Relaxed structures from a DFT study of these cases:
- an O vacancy with 2 N in place of 2 O beside it near the interface of amorphous SiO2 on amorphous InGaZnO4 (model 2)
- an O vacancy near the interface of amorphous SiO2 on amorphous InGaZnO4 (model 2)

They can include metastable forms and reference structures, such as a clean host or a free molecule. Learned potentials proposed many of the starting structures, and made any amorphous part.

A periodic cell (Ga20In20N2O147Si35Zn20, charge +4), relaxed in r2SCAN:
244
Lattice="11 0 0 0 11 0 0 0 26.7144" pbc="T T T"
Si 6.335 8.148 0.025
O 3.296 9.173 0.023
In 10.927 9.263 0.207
Zn 8.846 1.496 0.253
N 7.015 2.48 0.379
O 7.064 6.776 0.618
Zn 10.751 3.655 0.753
O 9.463 10.713 0.906
Ga 2.533 10.624 1.035
Zn 2.575 7.623 1.141
Zn 5.689 1.446 1.33
O 6.071 8.958 1.421
O 9.679 7.96 1.497
Zn 2.451 2.615 1.634
O 4.022 6.446 1.61
O 4.25 0.291 1.658
O 1.448 9.282 1.84
O 9.458 2.614 1.854
O 1.154 4.105 2.045
O 1.591 0.953 2.099
In 7.592 3.646 2.19
In 8.139 9.591 2.243
Zn 10.47 0.917 2.45
N 9.494 4.99 2.536
In 5.745 7.026 2.568
Zn 10.691 6.761 2.655
O 3.694 3.431 2.805
O 1.549 6.912 2.953
In 3.011 5.369 3.095
O 6.483 2.191 3.26
Ga 4.658 10.38 3.26
O 8.943 0.086 3.517
O 6.946 5.281 3.512
O 7.441 8.017 3.518
O 9.587 4.414 3.661
Ga 1.794 8.651 3.664
O 3.696 8.855 3.663
O 6.443 10.501 3.676
In 0.585 3.564 3.973
Zn 1.939 0.72 4.143
Zn 4.693 2.444 4.109
O 0.236 1.649 4.29
O 3.874 0.645 4.42
Ga 7.386 1.019 4.449
O 4.565 6.356 4.354
Ga 8.206 6.593 4.402
O 10.001 6.887 4.506
O 0.96 10.023 4.6
O 1.768 4.801 5.134
Zn 10.015 0.173 5.218
Ga 5.84 5.172 5.227
Zn 6.912 9.155 5.151
Ga 3.892 7.791 5.493
O 8.722 1.696 5.586
O 4.632 3.761 5.567
O 1.962 7.841 5.556
O 6.951 6.71 5.769
O 5.17 9.127 6.023
O 8.466 9.857 6.07
O 6.254 1.09 6.164
In 0.316 6.473 6.188
O 2.55 1.937 6.332
Ga 2.91 3.766 6.268
O 7.125 4.269 6.365
In 4.334 0.211 6.505
Ga 1.138 9.567 6.459
In 9.17 3.339 6.738
O 9.545 5.417 6.845
O 0.068 0.091 6.887
O 4.313 6.741 7.021
O 2.742 9.999 7.239
Zn 6.248 2.778 7.298
Ga 7.787 5.893 7.304
Zn 7.919 0.498 7.355
Ga 1.037 1.534 7.402
O 0.14 3.166 7.397
O 10.861 8.394 7.357
Zn 5.824 7.972 7.591
Ga 9.033 8.934 7.59
O 2.89 4.274 8.029
O 7.8 7.643 8.03
O 1.205 6.191 8.106
O 8.108 2.305 8.239
Ga 3.164 6.251 8.379
O 4.531 0.679 8.581
Zn 0.911 4.353 8.761
O 8.395 10.191 8.799
Zn 3.487 2.538 8.899
O 5.472 3.146 8.988
O 7.338 5.274 9.017
O 1.773 1.515 9.082
Ga 0.662 7.838 9.203
O 5.368 8.801 9.203
In 3.539 9.81 9.198
O 2.589 7.821 9.451
O 4.353 5.923 9.8
Ga 5.755 4.705 9.919
O 10.139 7.133 9.905
Ga 8.623 2.596 9.999
Ga 8.768 5.935 10.04
O 10.046 1.453 10.11
O 0.482 9.544 10.071
Zn 9.79 10.53 10.13
In 5.312 1.323 10.511
Ga 0.748 1.953 10.536
O 9.342 4.238 10.541
In 6.968 8.879 10.479
O 1.1 3.825 10.72
O 3.786 2.696 10.859
O 3.477 10.675 11.078
O 7.33 2.014 11.183
Ga 3.876 7.083 11.222
O 7.919 7.051 11.241
O 6.04 10.588 11.423
O 8.676 9.705 11.593
Ga 2.772 3.914 11.675
O 6.04 4.74 11.722
In 1.581 10.108 11.762
O 5.428 7.885 11.991
O 0.94 1.112 12.128
Zn 10.563 4.543 12.07
O 3.105 5.663 12.236
O 2.792 8.273 12.217
In 9.664 7.957 12.3
O 10.901 6.334 12.554
In 7.516 0.29 12.669
Zn 6.962 3.352 12.7
In 4.404 9.686 12.817
In 6.767 6.352 12.894
Zn 1.553 7.02 13.112
O 0.342 9.039 13.286
O 2.522 3.417 13.415
O 6.167 1.888 13.6
O 8.107 4.677 13.594
O 10.37 3.43 13.715
O 2.459 10.457 13.815
O 8.999 0.708 13.918
O 8.27 7.512 13.906
In 0.972 2.042 13.977
O 5.712 10.503 14.208
In 3.481 4.999 14.316
O 5.289 6.147 14.441
Si 1.148 9.822 14.504
Si 9.174 4.05 14.671
Si 5.636 1.002 14.862
O 0.186 0.043 15.024
O 2.155 6.463 14.988
Si 9.538 10.969 15.223
O 4.148 1.448 15.312
Si 8.186 8.082 15.427
O 8.983 9.475 15.382
O 8.321 2.994 15.544
O 4.013 8.166 15.618
Si 5.304 7.186 15.73
O 1.685 2.459 15.797
O 9.828 5.037 15.786
O 6.593 8.122 15.758
O 1.427 8.858 15.752
Si 2.497 7.688 16.017
O 6.613 1.136 16.155
Si 3.199 2.365 16.232
O 3.94 3.924 16.186
O 9.213 0.762 16.584
Si 8.003 1.833 16.618
O 8.82 7.227 16.62
O 5.126 6.182 16.988
Si 9.371 5.809 17.14
Si 4.663 4.715 17.476
O 2.467 7.336 17.573
O 3.222 1.926 17.771
O 5.904 3.868 17.995
O 8.235 5.032 17.993
O 7.973 2.4 18.129
O 10.579 6.097 18.165
O 0.769 0.781 18.372
Si 7.394 3.817 18.632
O 3.567 4.816 18.632
Si 2.045 1.717 18.854
Si 2.505 7.848 19.106
O 9.855 9.743 19.079
O 2.848 9.415 19.231
O 1.413 3.129 19.32
Si 10.814 0.026 19.45
Si 10.824 6.49 19.716
O 1.099 7.465 19.786
O 3.617 7.059 19.957
O 2.85 0.954 20.054
Si 3.72 5.467 20.113
O 9.855 1.082 20.261
O 7.348 3.889 20.261
O 9.632 7.387 20.38
Si 9.249 8.959 20.398
Si 2.45 10.432 20.436
O 0.052 5.101 20.543
O 7.63 9.053 20.634
O 0.856 10.434 20.554
Si 1.226 3.983 20.672
O 5.186 5.239 20.678
O 2.595 4.776 21.039
Si 6.268 4.322 21.386
Si 9.341 0.507 21.69
O 9.732 9.896 21.69
O 0.95 2.882 21.831
O 7.726 0.438 21.895
O 3.031 9.953 21.855
Si 7.179 9.895 21.951
O 5.552 3.048 22.072
O 5.597 9.869 22.094
O 6.841 5.255 22.591
Si 4.25 10.382 22.794
O 9.971 1.421 22.872
O 4.236 0.976 22.971
Si 0.317 2.273 23.153
Si 4.841 2.391 23.345
O 7.806 9.231 23.323
O 9.16 5.029 23.625
O 3.634 3.333 23.972
Si 7.631 5.402 23.952
O 1.245 1.314 24.092
O 0.131 3.511 24.184
O 0.531 6.105 24.265
O 4.117 9.746 24.271
Si 10.477 4.911 24.516
O 5.932 2.219 24.558
O 7.754 6.909 24.594
Si 8.216 8.507 24.646
O 2.792 7.498 24.674
O 7.04 4.522 25.19
Si 1.712 6.485 25.308
O 9.709 8.363 25.317
Si 3.811 8.587 25.32
Si 3.283 3.695 25.504
Si 1.109 1.413 25.699
O 2.44 5.054 25.721
O 5.146 7.756 25.739
Si 6.203 3.251 25.777
O 7.369 9.096 25.917
O 10.03 4.968 26.134
O 2.377 2.449 26.233
O 10.75 2.023 26.33
O 4.702 3.714 26.323
O 1.329 10.905 26.285
O 1.056 7.221 26.616
In 9.047 6.707 26.662

A periodic cell (Ga20In20N2O147Si35Zn20, charge +3, net moment 1 μB), relaxed in r2SCAN:
244
Lattice="11 0 0 0 11 0 0 0 26.7144" pbc="T T T"
Si 6.419 8.195 0.016
O 3.382 9.167 0.083
In 10.996 9.242 0.114
In 8.863 6.367 0.171
Zn 8.997 1.511 0.325
N 7.197 2.503 0.484
O 6.864 6.698 0.567
Zn 10.859 3.74 0.675
O 9.612 10.738 0.972
Ga 2.61 10.634 1.085
Zn 2.587 7.619 1.164
Zn 5.823 1.438 1.374
O 9.695 7.949 1.356
O 6.177 8.982 1.42
O 4.363 0.276 1.694
Zn 2.473 2.613 1.718
O 3.981 6.413 1.651
O 1.459 9.3 1.827
O 9.711 2.675 2.005
N 9.482 5.327 2.02
O 1.195 4.136 2.057
O 1.701 0.936 2.188
In 8.227 9.443 2.241
Zn 10.607 0.793 2.467
In 7.827 3.504 2.51
In 5.774 6.872 2.519
Zn 10.656 6.817 2.697
O 3.802 3.443 2.76
O 1.526 6.952 2.963
In 2.901 5.309 3.102
O 6.566 1.994 3.32
Ga 4.708 10.322 3.28
O 7.587 7.699 3.404
O 6.784 5.107 3.452
O 8.97 10.949 3.528
In 0.012 3.657 3.733
Ga 1.79 8.685 3.651
O 3.678 8.847 3.708
O 6.473 10.248 3.785
Zn 4.74 2.395 4.058
Zn 1.968 0.874 4.305
O 0.196 1.689 4.265
Ga 8.351 6.138 4.31
O 9.11 4.248 4.419
O 4.523 6.307 4.379
O 3.942 0.599 4.456
Ga 7.399 0.749 4.492
O 10.049 6.877 4.58
O 0.982 10.05 4.631
O 1.553 4.701 5.028
Zn 7.006 8.74 5.106
Zn 10.117 0.11 5.158
Ga 5.765 5.103 5.194
O 4.553 3.676 5.533
Ga 3.87 7.731 5.493
O 1.947 7.817 5.593
O 8.711 1.456 5.671
O 7.072 6.609 5.69
O 5.22 8.985 6.035
Ga 2.754 3.693 6.101
O 8.429 9.692 6.058
O 6.261 0.993 6.211
O 2.377 1.87 6.214
In 0.333 6.376 6.164
O 7.001 4.231 6.401
In 4.416 0.03 6.479
In 9.087 3.354 6.463
Ga 1.142 9.514 6.466
O 0.041 0.021 6.921
O 4.273 6.687 7.063
O 9.545 5.387 7.184
O 2.761 9.938 7.238
Zn 7.988 0.437 7.317
Zn 6.179 2.684 7.266
Ga 7.719 5.823 7.294
Ga 0.927 1.548 7.375
O 10.871 8.345 7.404
O 10.934 3.096 7.451
Ga 9.025 8.842 7.567
Zn 5.744 7.896 7.652
O 2.897 4.18 7.862
O 7.793 7.558 8.133
O 8.024 2.318 8.152
O 1.154 6.12 8.165
Ga 3.088 6.044 8.332
O 4.462 0.711 8.556
Zn 3.422 2.54 8.795
Zn 0.146 4.516 8.791
O 8.408 10.14 8.78
O 1.746 1.503 9.041
O 5.435 3.113 8.992
O 7.213 5.256 9.044
Ga 0.677 7.846 9.191
O 5.348 8.888 9.185
In 3.468 9.825 9.201
O 2.597 7.788 9.498
O 4.217 5.818 9.819
Ga 8.608 2.675 9.863
Ga 8.686 6.089 9.876
Ga 5.675 4.694 9.953
O 10.158 7.198 9.985
O 0.55 9.597 10.03
Zn 9.844 10.557 10.042
O 10.007 1.503 10.083
O 9.48 4.359 10.218
In 6.989 8.959 10.41
In 5.25 1.304 10.493
Ga 0.724 2.01 10.472
O 1.049 3.859 10.727
O 3.769 2.785 10.761
O 7.339 2.128 11.112
Ga 3.753 7.147 11.133
O 3.505 10.729 11.082
O 7.873 7.109 11.187
O 6.083 10.637 11.421
O 8.717 9.765 11.539
Ga 2.729 4.012 11.598
O 5.951 4.762 11.757
In 1.575 10.161 11.767
O 5.349 7.905 11.917
Zn 10.553 4.618 11.968
O 0.923 1.156 12.066
O 3.012 5.744 12.224
In 9.648 7.988 12.245
O 2.751 8.346 12.237
In 7.613 0.404 12.551
O 10.857 6.366 12.604
Zn 6.939 3.396 12.691
In 6.709 6.42 12.835
In 4.408 9.698 12.814
Zn 1.513 7.079 13.131
O 2.602 3.419 13.335
O 0.311 9.085 13.29
O 6.181 1.876 13.527
O 8.117 4.741 13.507
O 10.373 3.495 13.634
O 8.213 7.588 13.846
O 2.42 10.536 13.811
O 9.035 0.807 13.87
In 0.978 2.097 13.895
O 5.644 10.52 14.241
In 3.467 5.039 14.275
O 5.279 6.18 14.433
Si 1.123 9.87 14.503
Si 9.181 4.118 14.596
Si 5.623 1.039 14.82
O 0.166 0.087 15.037
O 2.15 6.495 14.995
Si 9.518 0.049 15.189
O 4.146 1.552 15.252
O 8.903 9.575 15.316
Si 8.172 8.148 15.373
O 8.308 3.071 15.469
O 4.009 8.203 15.609
O 1.667 2.564 15.709
O 9.831 5.09 15.729
Si 5.293 7.215 15.727
O 1.428 8.898 15.741
O 6.596 8.128 15.775
Si 2.495 7.725 16.019
O 6.594 1.237 16.115
Si 3.17 2.426 16.183
O 3.899 3.987 16.198
O 9.181 0.847 16.544
O 8.908 7.321 16.529
Si 7.987 1.935 16.574
O 5.094 6.226 16.991
Si 9.378 5.882 17.075
Si 4.641 4.76 17.487
O 2.473 7.38 17.578
O 3.141 1.911 17.695
O 8.18 5.157 17.891
O 5.895 3.92 17.985
O 7.993 2.528 18.08
O 10.561 6.109 18.145
O 0.691 0.809 18.412
Si 7.395 3.938 18.598
O 3.596 4.836 18.689
Si 2.001 1.733 18.823
Si 2.496 7.861 19.126
O 9.852 9.733 19.146
O 1.416 3.167 19.278
O 2.832 9.428 19.268
Si 10.781 0.037 19.521
Si 10.81 6.481 19.705
O 1.082 7.462 19.777
O 2.846 0.988 20
O 3.602 7.07 19.986
O 7.383 4.081 20.224
Si 3.725 5.482 20.177
O 9.794 1.041 20.362
O 9.618 7.361 20.385
Si 2.459 10.482 20.449
O 0.045 5.088 20.52
Si 9.25 8.937 20.461
O 0.866 10.482 20.6
Si 1.221 3.972 20.662
O 7.637 9.041 20.715
O 5.166 5.277 20.817
O 2.578 4.774 21.061
Si 6.377 4.462 21.448
Si 9.369 0.443 21.819
O 0.948 2.823 21.773
O 9.77 9.832 21.765
O 3.075 10.079 21.867
O 7.766 0.347 22.101
Si 7.193 9.806 22.089
O 5.826 3.142 22.188
O 5.606 9.795 22.21
O 6.983 5.427 22.629
Si 4.289 10.468 22.832
O 4.448 1.062 22.902
O 10.061 1.37 22.952
Si 0.412 2.246 23.163
Si 5.054 2.437 23.406
O 7.772 9.039 23.406
O 9.325 4.969 23.518
O 3.827 3.359 24.012
Si 7.848 5.414 23.97
O 1.377 1.324 24.099
O 0.305 3.525 24.145
O 0.704 6.116 24.192
O 4.007 9.948 24.332
Si 10.639 4.932 24.444
O 6.102 2.212 24.646
O 2.929 7.552 24.665
Si 8.501 8.517 24.709
O 8.165 6.851 24.754
O 10.032 8.761 25.044
O 7.244 4.513 25.201
Si 1.849 6.516 25.276
Si 3.866 8.704 25.328
Si 3.45 3.73 25.542
O 5.313 8.015 25.59
Si 1.246 1.452 25.715
O 2.607 5.099 25.696
Si 6.39 3.259 25.863
O 10.174 4.976 26.029
O 7.688 8.968 26.064
O 2.503 2.503 26.246
O 10.869 2.055 26.336
O 1.471 10.96 26.316
O 4.878 3.749 26.355
O 1.164 7.232 26.566

A periodic cell (Ga20In20N2O147Si35Zn20, charge +2, net moment 2 μB), relaxed in r2SCAN:
244
Lattice="11 0 0 0 11 0 0 0 26.7144" pbc="T T T"
Si 6.424 8.226 0.016
In 0.019 9.242 0.116
O 3.393 9.175 0.074
In 8.884 6.339 0.245
Zn 9.003 1.573 0.335
N 7.2 2.517 0.475
O 6.852 6.73 0.559
Zn 10.851 3.744 0.686
O 9.618 10.802 0.966
Ga 2.638 10.646 1.08
Zn 2.59 7.623 1.163
O 9.71 8.011 1.319
Zn 5.843 1.452 1.382
O 6.183 9.034 1.407
O 4.385 0.279 1.696
Zn 2.435 2.659 1.699
O 3.962 6.402 1.653
O 1.482 9.322 1.821
O 9.738 2.65 2.007
O 1.148 4.166 2.085
N 9.176 5.402 2.139
O 1.72 0.959 2.162
In 8.233 9.378 2.215
Zn 10.688 0.768 2.453
In 7.865 3.56 2.486
In 5.764 6.808 2.515
O 3.783 3.481 2.705
Zn 10.615 6.766 2.662
O 1.496 6.957 2.93
In 2.872 5.326 3.137
O 6.551 2.038 3.308
Ga 4.764 10.31 3.272
O 7.555 7.67 3.368
O 9.268 10.746 3.418
O 6.704 5.052 3.489
Ga 1.804 8.668 3.641
O 3.703 8.854 3.688
In 10.996 3.61 3.763
O 6.564 10.306 3.78
Zn 4.694 2.44 4.003
O 0.208 1.627 4.245
Ga 8.39 6.037 4.177
Zn 1.993 0.842 4.319
O 3.989 0.604 4.44
O 4.502 6.312 4.391
O 9.131 4.158 4.516
Ga 7.193 0.861 4.619
O 10.05 6.839 4.584
O 1.033 10.037 4.633
O 1.557 4.671 5.025
Zn 7.046 8.675 5.086
Zn 10.066 0.006 5.173
Ga 5.765 5.099 5.202
O 4.527 3.681 5.498
Ga 3.888 7.741 5.499
O 8.675 1.385 5.586
O 7.12 6.577 5.639
O 1.96 7.793 5.573
O 5.252 9.002 6.009
O 8.505 9.662 5.974
Ga 2.756 3.671 6.111
O 2.396 1.831 6.219
In 0.324 6.349 6.156
O 6.22 1.022 6.286
O 6.984 4.218 6.424
In 4.362 0.066 6.497
In 9.085 3.303 6.471
Ga 1.156 9.479 6.451
O 0.036 0 6.888
O 4.284 6.708 7.072
O 2.762 9.899 7.238
Zn 7.987 0.45 7.339
O 9.569 5.359 7.252
Ga 7.744 5.818 7.257
Ga 0.931 1.518 7.38
Zn 6.19 2.724 7.374
O 10.966 3.08 7.408
O 10.888 8.334 7.4
Ga 9.047 8.836 7.529
Zn 5.775 7.906 7.634
O 2.914 4.18 7.857
O 8.101 2.304 8.139
O 7.802 7.569 8.07
O 1.162 6.116 8.161
Ga 3.098 6.036 8.329
O 4.441 0.685 8.562
O 8.427 10.134 8.732
Zn 3.379 2.554 8.838
Zn 0.097 4.52 8.752
O 1.712 1.443 9.047
O 7.202 5.293 9.024
O 5.455 3.085 9.084
Ga 0.679 7.828 9.19
O 5.351 8.858 9.187
In 3.484 9.815 9.206
O 2.594 7.785 9.511
O 4.221 5.818 9.821
Ga 8.624 2.667 9.863
Ga 5.684 4.691 9.944
Ga 8.679 6.085 9.857
O 10.156 7.184 9.987
O 0.522 9.567 10.049
Zn 9.838 10.553 10.02
O 10.009 1.49 10.113
O 9.468 4.358 10.218
In 6.954 8.958 10.438
In 5.221 1.354 10.49
Ga 0.737 1.994 10.489
O 1.026 3.848 10.743
O 3.642 2.685 10.823
O 7.372 2.143 11.133
Ga 3.741 7.14 11.132
O 3.483 10.691 11.093
O 7.867 7.106 11.18
O 6.065 10.672 11.411
O 8.697 9.764 11.52
Ga 2.711 3.981 11.626
O 5.944 4.768 11.76
In 1.56 10.149 11.77
O 5.342 7.914 11.922
Zn 10.555 4.612 11.957
O 0.903 1.141 12.093
O 3.009 5.731 12.223
In 9.644 7.983 12.219
O 2.738 8.327 12.256
In 7.623 0.429 12.516
O 10.833 6.356 12.625
Zn 6.935 3.404 12.686
In 6.701 6.424 12.829
In 4.391 9.708 12.812
Zn 1.497 7.064 13.123
O 0.289 9.083 13.297
O 2.54 3.457 13.386
O 6.19 1.878 13.536
O 8.091 4.752 13.538
O 10.345 3.487 13.637
O 8.199 7.606 13.838
O 2.408 10.522 13.826
O 9.009 0.795 13.886
In 0.959 2.101 13.91
In 3.459 5.057 14.273
O 5.614 10.52 14.254
O 5.268 6.193 14.437
Si 1.105 9.865 14.507
Si 9.167 4.117 14.604
Si 5.618 1.041 14.817
O 0.149 0.079 15.048
O 2.136 6.5 15.005
Si 9.503 0.043 15.2
O 4.145 1.574 15.245
O 8.896 9.569 15.348
Si 8.159 8.147 15.369
O 8.297 3.076 15.49
O 3.995 8.209 15.627
O 1.644 2.516 15.745
O 9.837 5.078 15.738
Si 5.281 7.223 15.73
O 6.585 8.134 15.782
O 1.408 8.899 15.755
Si 2.479 7.73 16.024
O 6.582 1.232 16.123
Si 3.159 2.426 16.183
O 3.874 3.997 16.209
O 8.887 7.305 16.522
O 9.169 0.846 16.557
Si 7.973 1.932 16.582
O 5.087 6.231 16.995
Si 9.376 5.878 17.074
Si 4.632 4.764 17.487
O 2.461 7.381 17.585
O 3.162 1.914 17.701
O 8.187 5.15 17.901
O 5.891 3.927 17.98
O 7.976 2.521 18.094
O 10.557 6.124 18.144
O 0.698 0.818 18.421
Si 7.388 3.938 18.601
O 3.607 4.845 18.705
Si 2.013 1.742 18.819
Si 2.49 7.868 19.128
O 9.867 9.736 19.153
O 1.432 3.179 19.269
O 2.823 9.438 19.264
Si 10.787 0.046 19.528
Si 10.809 6.486 19.704
O 1.08 7.468 19.787
O 2.855 0.997 20.001
O 3.6 7.085 19.991
O 7.374 4.1 20.226
Si 3.731 5.498 20.189
O 9.791 1.041 20.366
O 9.618 7.365 20.39
Si 2.464 10.493 20.449
O 0.048 5.088 20.513
Si 9.258 8.942 20.468
O 0.872 10.499 20.613
Si 1.229 3.977 20.656
O 7.646 9.053 20.719
O 5.168 5.309 20.844
O 2.579 4.786 21.066
Si 6.386 4.491 21.462
Si 9.378 0.446 21.83
O 0.957 2.816 21.753
O 9.781 9.835 21.77
O 3.093 10.083 21.859
O 7.778 0.345 22.122
Si 7.206 9.803 22.104
O 5.834 3.166 22.19
O 5.618 9.799 22.221
O 7.005 5.452 22.638
Si 4.299 10.482 22.83
O 4.463 1.076 22.88
O 10.074 1.382 22.951
Si 0.429 2.256 23.156
Si 5.06 2.451 23.402
O 7.783 9.017 23.406
O 9.34 4.972 23.52
O 3.828 3.366 24
Si 7.872 5.435 23.985
O 1.394 1.332 24.087
O 0.338 3.547 24.118
O 0.712 6.134 24.18
O 4.003 9.975 24.328
Si 10.655 4.942 24.448
O 6.105 2.222 24.64
O 2.946 7.567 24.647
Si 8.524 8.53 24.723
O 8.211 6.861 24.777
O 10.048 8.844 25.026
O 7.25 4.523 25.194
Si 1.861 6.535 25.26
Si 3.877 8.72 25.32
Si 3.455 3.745 25.532
O 5.332 8.05 25.572
Si 1.254 1.461 25.705
O 2.619 5.118 25.676
Si 6.397 3.271 25.858
O 10.202 4.975 26.027
O 7.698 8.996 26.061
O 2.506 2.522 26.232
O 10.875 2.069 26.304
O 4.884 3.769 26.338
O 1.488 10.973 26.31
O 1.18 7.254 26.547

A periodic cell (Ga20In20N2O147Si35Zn20, charge -1, net moment 1 μB), relaxed in r2SCAN:
244
Lattice="11 0 0 0 11 0 0 0 26.7144" pbc="T T T"
In 8.523 6.121 0.116
In 0.039 9.114 0.089
O 3.51 9.102 0.131
Zn 9.121 1.297 0.314
N 7.252 2.024 0.567
Zn 10.646 3.764 0.708
O 6.621 7.087 0.731
O 6.836 9.712 0.895
O 9.794 10.598 1.006
Ga 2.638 10.577 1.121
Zn 6.124 0.585 1.233
Zn 2.649 7.58 1.216
O 9.735 7.823 1.268
Zn 2.398 2.596 1.734
O 3.915 6.253 1.694
O 4.355 0.069 1.783
O 1.484 9.234 1.804
N 9.016 5.165 1.938
O 9.81 2.424 2.008
O 1.112 4.127 2.046
O 1.725 0.877 2.213
In 8.469 9.245 2.27
In 7.894 3.292 2.44
Zn 10.637 6.476 2.373
Zn 10.681 0.663 2.478
In 5.695 6.637 2.583
O 1.438 6.865 2.903
O 3.612 3.357 2.958
In 2.784 5.243 3.186
O 6.614 1.916 3.411
O 7.46 7.594 3.428
Ga 4.604 10.248 3.44
O 6.674 5.004 3.618
Ga 1.637 8.592 3.616
O 8.969 10.789 3.563
In 10.971 3.511 3.692
Ga 8.465 5.846 3.716
O 3.542 8.759 3.708
O 6.394 10.134 3.797
Zn 4.837 2.39 4.035
Zn 1.977 0.82 4.299
O 0.236 1.609 4.359
O 9.111 4.013 4.425
O 4.401 6.238 4.427
O 10.009 6.67 4.404
O 3.903 0.6 4.503
Ga 7.383 0.603 4.489
O 0.932 9.994 4.622
O 1.519 4.602 5.071
Zn 6.891 8.592 5.105
Zn 10.126 0.088 5.157
Ga 5.719 5.109 5.303
O 1.778 7.745 5.535
Ga 3.706 7.694 5.457
O 4.565 3.611 5.633
O 8.65 1.287 5.695
O 5.025 8.977 5.983
Ga 2.748 3.598 6.126
In 0.235 6.269 6.057
O 6.62 6.699 6.136
O 8.269 9.529 6.114
O 6.182 0.926 6.272
O 2.405 1.767 6.342
In 9.028 3.215 6.401
O 7.034 4.198 6.407
In 4.311 0.028 6.514
Ga 1.086 9.432 6.458
O 3.946 6.665 7.05
O 10.989 10.921 6.955
O 9.547 5.278 7.149
Zn 6.127 2.673 7.249
Zn 7.853 0.359 7.316
Ga 7.721 5.759 7.312
O 2.684 9.844 7.266
Ga 0.889 1.445 7.411
O 10.864 2.964 7.448
O 10.853 8.282 7.441
Zn 5.552 7.716 7.497
Ga 9.039 8.8 7.566
O 2.783 4.08 7.9
O 8.027 2.251 8.142
O 1.052 6.071 8.174
Ga 2.949 5.91 8.358
O 8.186 7.372 8.361
O 4.412 0.571 8.598
Zn 10.958 4.496 8.625
Zn 3.321 2.454 8.84
O 8.367 10.087 8.795
O 5.388 3.03 8.999
O 1.647 1.385 9.103
O 7.171 5.215 9.072
O 5.399 8.684 9.082
Ga 0.641 7.773 9.206
In 3.524 9.672 9.171
O 2.553 7.715 9.566
Ga 8.589 2.679 9.809
O 4.139 5.71 9.82
Ga 8.694 6.147 9.808
Ga 5.633 4.612 9.912
O 0.486 9.531 10.035
Zn 9.837 10.547 10.002
O 9.932 1.477 10.212
O 9.476 4.359 10.16
O 10.315 7.033 10.241
In 7.042 8.934 10.278
In 5.27 1.308 10.412
Ga 0.674 1.962 10.521
O 3.673 2.591 10.837
O 1.029 3.769 10.872
O 7.339 2.136 11.106
Ga 3.677 7.053 11.124
O 3.484 10.548 11.066
O 7.866 7.102 11.178
O 6.095 10.597 11.324
O 8.731 9.719 11.524
Ga 2.738 3.872 11.65
In 1.557 10.077 11.732
O 5.887 4.71 11.754
Zn 10.561 4.649 11.904
O 5.275 7.823 11.891
O 0.9 1.063 12.104
O 2.964 5.646 12.235
In 9.651 7.922 12.232
O 2.686 8.231 12.29
In 7.656 0.389 12.418
Zn 6.908 3.362 12.673
In 6.676 6.388 12.762
In 4.395 9.617 12.756
O 10.748 6.268 12.862
Zn 1.452 6.984 13.134
O 0.275 9.047 13.289
O 2.627 3.36 13.428
O 6.194 1.802 13.503
O 8.07 4.707 13.54
O 10.342 3.441 13.629
O 8.148 7.564 13.83
O 2.426 10.46 13.808
O 8.982 0.718 13.866
In 0.96 2.074 13.882
In 3.482 5.031 14.243
O 5.579 10.44 14.219
O 5.287 6.168 14.425
Si 1.118 9.818 14.476
Si 9.17 4.078 14.584
Si 5.617 0.958 14.77
O 0.159 0.029 15.023
O 2.154 6.436 15.038
Si 9.517 10.97 15.159
O 4.165 1.513 15.255
O 8.931 9.491 15.349
Si 8.145 8.095 15.354
O 8.294 3.02 15.458
O 4.003 8.176 15.614
O 1.638 2.441 15.736
Si 5.289 7.194 15.713
O 1.412 8.851 15.735
O 9.842 5.007 15.761
O 6.579 8.123 15.804
Si 2.491 7.694 16.014
O 6.601 1.127 16.069
Si 3.161 2.387 16.148
O 3.87 3.962 16.171
O 9.191 0.779 16.514
Si 7.983 1.847 16.516
O 8.847 7.228 16.507
O 5.101 6.19 16.974
Si 9.372 5.825 17.081
Si 4.646 4.715 17.441
O 2.495 7.383 17.585
O 3.161 1.929 17.688
O 5.906 3.85 17.881
O 8.204 5.059 17.9
O 7.973 2.413 18.033
O 10.515 6.159 18.178
O 0.718 0.793 18.398
Si 7.388 3.825 18.54
O 3.642 4.803 18.676
Si 2.006 1.752 18.798
Si 2.546 7.865 19.127
O 1.414 3.178 19.275
O 2.938 9.422 19.282
O 9.785 9.801 19.258
Si 10.821 0.046 19.543
Si 10.827 6.54 19.729
O 1.116 7.504 19.762
O 2.856 1.014 19.974
O 3.641 7.046 19.97
O 7.361 3.908 20.151
Si 3.795 5.458 20.159
O 9.958 1.155 20.37
Si 2.524 10.501 20.433
O 0.108 5.135 20.511
O 9.68 7.447 20.456
O 0.93 10.412 20.55
Si 9.268 9.011 20.63
Si 1.257 3.991 20.669
O 5.25 5.269 20.762
O 2.641 4.763 21.04
O 7.684 9.076 21.02
Si 6.49 4.477 21.406
Si 9.416 0.621 21.814
O 1.004 2.856 21.787
O 9.829 10.004 21.845
O 3.173 10.197 21.849
O 7.791 0.585 21.89
O 5.884 3.271 22.278
O 7.324 5.497 22.31
Si 7.246 10.074 22.263
O 5.66 9.953 22.377
Si 4.294 10.607 22.922
O 4.512 1.194 23.01
O 10.063 1.545 22.963
Si 0.479 2.314 23.213
O 9.642 5.079 23.375
O 8.753 7.464 23.412
Si 5.158 2.566 23.521
Si 8.26 5.918 23.566
O 7.874 9.826 23.741
O 1.399 1.3 24.088
O 3.927 3.443 24.145
O 0.497 3.579 24.191
O 0.982 6.119 24.178
O 3.822 10.049 24.349
Si 8.866 8.732 24.42
Si 10.824 5.007 24.459
O 6.25 2.347 24.71
O 3.257 7.471 24.74
O 10.32 9.185 24.862
O 7.609 5.641 24.998
Si 2.074 6.509 25.311
Si 3.998 8.791 25.349
O 5.597 8.546 25.417
Si 1.254 1.406 25.724
Si 3.498 3.679 25.693
O 2.758 5.099 25.841
O 8.128 8.271 25.823
O 10.313 5.076 25.998
Si 6.42 3.047 26.194
O 10.855 2.005 26.265
O 2.471 2.485 26.273
O 1.582 10.942 26.319
O 1.32 7.275 26.514
O 4.853 3.481 26.597
Si 6.691 8.459 26.581
